Relaxed point defects in AgBS2 (I-42d)

Each is one defect in a periodic cell, named by the atoms that it adds and removes. Nearby atoms may have rearranged, and its site needn't be the most stable one. Unless it was free, the lattice is the bulk crystal's, which may come from another functional.

Cr in place of one B atom (Ag12B11CrS24, charge +3), loosely relaxed in r2SCAN:
48
Lattice="-2.7494 -8.2482 4.2697 -8.2482 2.7494 4.2697 -8.2482 -2.7494 -4.2697" pbc="T T T"
Ag -8.287 -2.659 -4.126
B -11.176 -2.78 -2.266
Ag -8.174 -5.414 -2.051
S -9.632 -7.347 -1.078
S -12.447 -3.671 -1.114
S -6.664 -3.649 -1.085
S -9.807 -1.898 -1.135
S -4.059 -1.876 -1.131
Ag -5.497 -0.132 -0.086
Ag -11.075 -5.515 -0.034
Cr -8.261 -2.767 -0.015
B -13.747 -2.722 -0.014
Ag -5.472 -5.59 0.1
S -12.723 -1.397 0.991
S -9.086 -9.637 1.078
S -12.892 -6.897 1.078
S -7.393 -6.88 1.071
S -9.156 -4.32 1.099
S -14.629 -4.076 1.089
S -3.645 -4.115 1.061
S -1.892 -1.374 1.082
S -7.357 -1.233 1.138
B -13.576 -0.021 2.009
Ag -11.075 -8.347 2.149
B -13.747 -5.466 2.136
B -2.748 -5.486 2.129
Ag -10.848 -2.789 2.105
Ag -5.592 -2.775 2.071
B -8.265 -5.643 2.257
B -8.234 0.144 2.261
S -15.121 -6.351 3.203
S -4.138 -6.381 3.205
S -12.33 -4.602 3.172
S -6.915 -4.638 3.197
S -9.662 -6.473 3.275
S -9.567 -0.872 3.256
S -6.87 1.011 3.281
Ag -13.666 -8.186 4.18
B -16.508 -5.504 4.249
B -5.531 -5.509 4.237
B -10.999 -5.492 4.301
Ag -8.2 -2.776 4.314
B -10.969 -0.018 4.257
S -6.483 -6.893 5.242
S -10.112 -4.118 5.346
S -11.9 -6.868 5.365
Ag -13.726 -5.454 6.346
Ag -8.208 -5.453 6.374

Cr in place of one B atom (Ag12B11CrS24, charge +1, atomic moments summing to 1.7 μB), loosely relaxed in r2SCAN:
48
Lattice="-2.7494 -8.2482 4.2697 -8.2482 2.7494 4.2697 -8.2482 -2.7494 -4.2697" pbc="T T T"
Ag -8.322 -2.662 -4.129
B -11.156 -2.738 -2.234
Ag -8.212 -5.368 -2.091
S -9.845 -1.826 -1.167
S -9.614 -7.357 -1.092
S -12.462 -3.662 -1.139
S -6.591 -3.719 -1.114
S -4.031 -1.869 -1.136
Ag -11.11 -5.533 -0.064
Cr -8.241 -2.771 -0.021
B -13.73 -2.727 -0.015
Ag -5.473 -0.162 -0.047
S -12.708 -1.405 0.99
S -9.065 -9.677 1.051
S -12.911 -6.889 1.058
S -7.403 -6.913 1.089
S -9.229 -4.357 1.134
S -14.625 -4.078 1.08
S -3.642 -4.124 1.061
S -1.926 -1.362 1.088
S -7.349 -1.188 1.199
B -13.566 -0.05 2.039
Ag -11.02 -8.347 2.085
B -13.749 -5.47 2.118
B -2.747 -5.484 2.129
Ag -5.588 -2.781 2.065
B -8.305 -5.641 2.227
Ag -10.845 -2.74 2.166
B -8.223 0.147 2.283
S -15.125 -6.352 3.185
S -4.129 -6.361 3.216
S -6.92 -4.653 3.171
S -12.323 -4.627 3.151
S -9.652 -6.504 3.295
S -9.561 -0.851 3.293
S -6.862 1.02 3.31
Ag -13.667 -8.118 4.218
B -16.507 -5.518 4.249
B -5.542 -5.505 4.242
B -10.997 -5.515 4.292
Ag -8.186 -2.786 4.283
B -10.979 -0.008 4.273
Ag -13.707 -2.923 4.353
S -6.498 -6.882 5.228
S -10.121 -4.114 5.322
S -11.888 -6.835 5.409
Ag -8.231 -5.454 6.381
Ag -13.728 -5.423 6.356

Cr in place of one B atom (Ag12B11CrS24, charge -1, atomic moments summing to 3.2 μB), loosely relaxed in r2SCAN:
48
Lattice="-2.7494 -8.2482 4.2697 -8.2482 2.7494 4.2697 -8.2482 -2.7494 -4.2697" pbc="T T T"
Ag -8.355 -2.609 -4.004
B -11.223 -2.637 -2.207
Ag -8.27 -5.233 -2.021
S -9.976 -1.689 -1.191
S -9.588 -7.406 -1.132
S -12.498 -3.605 -1.114
S -3.976 -1.874 -1.14
S -6.484 -3.766 -1.04
Ag -11.172 -5.61 -0.122
Cr -8.283 -2.732 -0.078
B -13.726 -2.709 0.045
B -2.718 -2.721 0.047
Ag -5.527 -0.301 -0.036
S -12.949 -6.915 1.018
S -7.423 -6.941 1.028
S -12.652 -1.434 1.041
S -9.021 -9.713 1.076
S -9.319 -4.457 1.063
S -14.655 -4.068 1.116
S -3.619 -4.125 1.075
S -1.967 -1.312 1.146
S -7.342 -1.151 1.326
Ag -10.977 -8.402 2.109
Ag -5.505 -8.14 2.06
B -8.395 -5.678 2.141
B -13.763 -5.491 2.089
Ag -5.543 -2.799 2.088
Ag -10.639 -2.635 2.135
B -13.521 -0.125 2.107
B -8.154 0.201 2.306
S -15.14 -6.399 3.138
S -12.302 -4.665 3.081
S -6.944 -4.692 3.071
S -4.122 -6.372 3.207
S -9.651 -6.558 3.303
S -9.516 -0.772 3.377
S -6.862 1.086 3.419
B -16.498 -5.565 4.228
B -10.994 -5.541 4.248
B -5.591 -5.506 4.196
Ag -8.121 -2.79 4.196
Ag -13.684 -8.017 4.313
Ag -13.618 -3.002 4.324
S -6.567 -6.895 5.126
S -10.108 -4.104 5.246
S -11.858 -6.779 5.449
Ag -8.269 -5.504 6.344
B -10.977 -2.757 6.376

Cr in place of one B atom (Ag12B11CrS24, charge -3, atomic moments summing to 3.3 μB), loosely relaxed in r2SCAN:
48
Lattice="-2.7494 -8.2482 4.2697 -8.2482 2.7494 4.2697 -8.2482 -2.7494 -4.2697" pbc="T T T"
Ag -8.343 -2.688 -4.071
B -11.201 -2.6 -2.293
Ag -8.556 -5.11 -1.813
S -9.653 -1.783 -1.659
S -9.539 -7.443 -1.202
S -4.042 -1.909 -1.195
S -6.628 -3.697 -1.083
S -12.372 -3.519 -1.017
Ag -10.945 -5.585 -0.083
B -2.805 -2.776 0.01
Cr -8.527 -2.845 0.067
B -13.74 -2.694 0.071
Ag -5.558 -0.52 0.149
S -12.962 -6.828 0.903
S -7.42 -6.932 1.021
S -12.77 -1.32 0.96
S -2.088 -1.338 1.018
S -9.096 -9.629 1.077
S -3.688 -4.17 1.069
S -14.659 -4.037 1.199
S -9.406 -4.451 1.46
S -7.417 -1.293 1.471
Ag -10.587 -2.19 1.713
Ag -10.991 -8.003 2.02
Ag -5.527 -8.17 2.052
B -13.744 -5.497 2.124
B -13.675 -0.089 2.059
Ag -5.399 -2.695 2.219
B -8.377 -5.746 2.276
B -8.167 0.138 2.375
S -6.892 -4.718 3.044
S -12.275 -4.693 3.098
S -15.042 -6.468 3.226
S -4.11 -6.396 3.194
S -6.859 1.065 3.396
S -9.563 -6.651 3.5
S -9.514 -0.796 3.506
Ag -13.343 -8.345 4.115
B -16.463 -5.589 4.242
B -5.58 -5.519 4.174
Ag -13.667 -2.924 4.161
Ag -8.023 -2.814 4.223
B -10.996 -5.593 4.281
S -6.602 -6.883 5.091
S -10.117 -4.11 5.233
S -11.886 -6.831 5.476
B -10.995 -2.78 6.348
Ag -8.257 -5.445 6.362

Cr in place of one B atom (Ag12B11CrS24, charge -2, atomic moments summing to 3.8 μB), loosely relaxed in r2SCAN:
48
Lattice="-2.7494 -8.2482 4.2697 -8.2482 2.7494 4.2697 -8.2482 -2.7494 -4.2697" pbc="T T T"
B -11.243 -2.601 -2.273
Ag -8.379 -5.207 -1.953
S -9.906 -1.675 -1.394
S -9.582 -7.405 -1.165
S -4.012 -1.866 -1.166
S -6.556 -3.703 -1.146
S -12.46 -3.573 -1.095
Ag -11.136 -5.604 -0.105
Cr -8.342 -2.684 -0.021
B -2.774 -2.707 0.04
Ag -5.692 -0.49 0.009
B -13.711 -2.702 0.052
Ag -11.163 -10.809 0.285
S -8.994 -9.729 0.984
S -12.94 -6.922 1.005
S -7.426 -6.94 1.031
S -3.651 -4.162 1.024
S -12.618 -1.437 1.024
S -14.631 -4.063 1.134
S -2.037 -1.309 1.114
S -9.338 -4.463 1.157
S -7.376 -1.252 1.559
Ag -10.538 -2.481 2.031
B -13.732 -5.502 2.084
Ag -5.419 -2.798 2.127
B -13.529 -0.14 2.057
Ag -10.814 -8.38 2.161
B -8.401 -5.68 2.191
B -8.132 0.201 2.401
S -15.099 -6.405 3.145
S -12.289 -4.672 3.093
S -6.937 -4.672 3.06
S -4.142 -6.361 3.182
S -9.612 -6.577 3.394
S -9.52 -0.733 3.47
S -6.856 1.13 3.48
B -16.477 -5.562 4.204
B -5.614 -5.503 4.189
Ag -13.704 -2.951 4.208
Ag -8.117 -2.796 4.246
Ag -13.597 -8.12 4.254
B -11.004 -5.561 4.265
S -6.626 -6.927 5.031
S -10.115 -4.118 5.264
S -11.846 -6.819 5.467
Ag -8.233 -5.513 6.346
Ag -13.745 -5.406 6.3
B -10.993 -2.76 6.358

Cr in place of one B atom (Ag12B11CrS24, atomic moments summing to 2.5 μB), loosely relaxed in r2SCAN:
48
Lattice="-2.7494 -8.2482 4.2697 -8.2482 2.7494 4.2697 -8.2482 -2.7494 -4.2697" pbc="T T T"
B -11.147 -2.719 -2.188
Ag -8.247 -5.356 -2.09
S -3.996 -1.894 -1.154
S -9.813 -1.839 -1.168
S -9.597 -7.403 -1.135
S -6.645 -3.671 -1.094
S -12.487 -3.631 -1.126
Ag -11.203 -5.623 -0.177
Ag -5.363 -0.149 -0.09
B -13.727 -2.716 0.031
Ag -11.096 -10.846 0.214
Cr -8.263 -2.737 0.175
S -12.931 -6.903 1.043
S -7.414 -6.923 1.05
S -9.331 -4.503 1.045
S -9.046 -9.676 1.072
S -14.641 -4.092 1.094
S -3.643 -4.127 1.052
S -12.695 -1.433 1.057
S -1.937 -1.354 1.098
S -7.252 -1.037 1.208
Ag -11.015 -8.331 2.078
Ag -5.502 -8.149 2.069
B -13.752 -5.48 2.112
Ag -5.644 -2.793 2.05
Ag -10.658 -2.708 2.116
B -13.583 -0.075 2.086
B -8.375 -5.682 2.18
B -8.163 0.208 2.299
S -6.955 -4.686 3.13
S -12.317 -4.628 3.12
S -15.105 -6.388 3.193
S -4.143 -6.361 3.203
S -9.656 -6.54 3.314
S -9.519 -0.822 3.306
S -6.869 1.077 3.41
B -16.498 -5.549 4.236
B -5.569 -5.508 4.231
Ag -8.163 -2.791 4.236
Ag -13.644 -8.152 4.252
B -11.005 -5.523 4.271
Ag -13.721 -2.9 4.282
B -10.967 -0.006 4.278
S -6.494 -6.864 5.259
S -10.121 -4.112 5.282
S -11.883 -6.799 5.43
Ag -8.269 -5.463 6.393
B -10.998 -2.752 6.373

Cr in place of one B atom (Ag12B11CrS24, charge +2, atomic moments summing to 0.9 μB), loosely relaxed in r2SCAN:
48
Lattice="-2.7494 -8.2482 4.2697 -8.2482 2.7494 4.2697 -8.2482 -2.7494 -4.2697" pbc="T T T"
B -11.156 -2.759 -2.242
Ag -8.203 -5.392 -2.061
S -9.618 -7.361 -1.084
S -12.459 -3.668 -1.13
S -6.598 -3.712 -1.115
S -4.043 -1.869 -1.126
S -9.848 -1.84 -1.148
Ag -11.084 -5.527 -0.065
Ag -5.477 -0.122 -0.054
Cr -8.238 -2.772 -0.02
B -13.743 -2.728 -0.011
Ag -11.065 -10.902 0.122
S -12.706 -1.404 0.992
S -9.071 -9.667 1.052
S -12.89 -6.887 1.068
S -7.38 -6.896 1.086
S -9.21 -4.355 1.123
S -14.633 -4.077 1.091
S -3.634 -4.122 1.06
S -1.904 -1.367 1.086
S -7.343 -1.183 1.177
Ag -5.596 -2.777 2.047
B -13.564 -0.03 2.024
Ag -11.035 -8.359 2.112
B -13.74 -5.466 2.121
B -2.749 -5.492 2.136
Ag -10.845 -2.769 2.136
B -8.275 -5.643 2.24
B -8.229 0.15 2.288
S -4.134 -6.367 3.213
S -15.118 -6.345 3.188
S -12.321 -4.612 3.163
S -6.919 -4.641 3.19
S -9.651 -6.484 3.284
S -9.567 -0.868 3.274
S -6.862 1.022 3.307
Ag -13.67 -8.132 4.224
B -5.529 -5.498 4.243
B -16.494 -5.509 4.259
B -10.993 -5.504 4.299
Ag -8.196 -2.776 4.31
B -10.975 -0.008 4.268
Ag -13.705 -2.889 4.368
S -6.477 -6.879 5.243
S -10.114 -4.116 5.337
S -11.885 -6.842 5.4
Ag -8.215 -5.455 6.385
Ag -13.724 -5.439 6.358
